Relaxed crystal structures

La3Pd7Ge4 (C2/m), relaxed in r2SCAN:
{"group": "C2/m", "cell": {"a": 16.246, "b": 4.197, "c": 9.779, "beta": 126.22}, "sites": [["La", "2a", 0, 0, 0], ["La", "4i", 0.3268, 0, 0.3314], ["Pd", "2c", 0, 0, 0.5], ["Pd", "4i", 0.1702, 0, 0.4226], ["Pd", "4i", 0.3053, 0, 0.9662], ["Pd", "4i", 0.4925, 0, 0.727], ["Ge", "4i", 0.11, 0, 0.8277], ["Ge", "4i", 0.3348, 0, 0.7261]]}

La2Ni3ZnSi4 (P-4m2), relaxed in r2SCAN:
{"group": "P-4m2", "cell": {"a": 4.105, "c": 9.817}, "sites": [["La", "2g", 0, 0.5, 0.2555], ["Ni", "1a", 0, 0, 0], ["Ni", "2g", 0, 0.5, 0.6166], ["Zn", "1b", 0.5, 0.5, 0], ["Si", "1c", 0.5, 0.5, 0.5], ["Si", "1d", 0, 0, 0.5], ["Si", "2g", 0, 0.5, 0.8624]]}

Mg3Pd4Bi (R-3m), relaxed in r2SCAN:
{"group": "R-3m", "cell": {"a": 4.556, "c": 22.742}, "sites": [["Mg", "3a", 0, 0, 0], ["Mg", "6c", 0, 0, 0.2538], ["Pd", "6c", 0, 0, 0.1183], ["Pd", "6c", 0, 0, 0.372], ["Bi", "3b", 0, 0, 0.5]]}

Mg3Pd4Bi (R-3m), relaxed in PBEsol:
{"group": "R-3m", "cell": {"a": 4.541, "c": 22.538}, "sites": [["Mg", "3a", 0, 0, 0], ["Mg", "6c", 0, 0, 0.2534], ["Pd", "6c", 0, 0, 0.1195], ["Pd", "6c", 0, 0, 0.3723], ["Bi", "3b", 0, 0, 0.5]]}

Ac3Pt7Cu2 (R-3m), relaxed in r2SCAN:
{"group": "R-3m", "cell": {"a": 5.562, "c": 26.185}, "sites": [["Ac", "3a", 0, 0, 0], ["Ac", "6c", 0, 0, 0.1393], ["Pt", "3b", 0, 0, 0.5], ["Pt", "18h", 0.1658, 0.8342, 0.2547], ["Cu", "6c", 0, 0, 0.3332]]}

La3Pd7Ge4 (Immm), relaxed in r2SCAN:
{"group": "Immm", "cell": {"a": 4.425, "b": 9.308, "c": 13.071}, "sites": [["La", "2a", 0, 0, 0], ["La", "4i", 0, 0, 0.3301], ["Pd", "2d", 0.5, 0, 0.5], ["Pd", "4h", 0, 0.2287, 0.5], ["Pd", "8l", 0, 0.2648, 0.1388], ["Ge", "8l", 0, 0.3646, 0.3274]]}

Mg3Pd4Bi (Im-3m), relaxed in r2SCAN:
{"group": "Im-3m", "cell": {"a": 6.484}, "sites": [["Bi", "2a", 0, 0, 0], ["Mg", "6b", 0, 0.5, 0.5], ["Pd", "8c", 0.25, 0.25, 0.25]]}
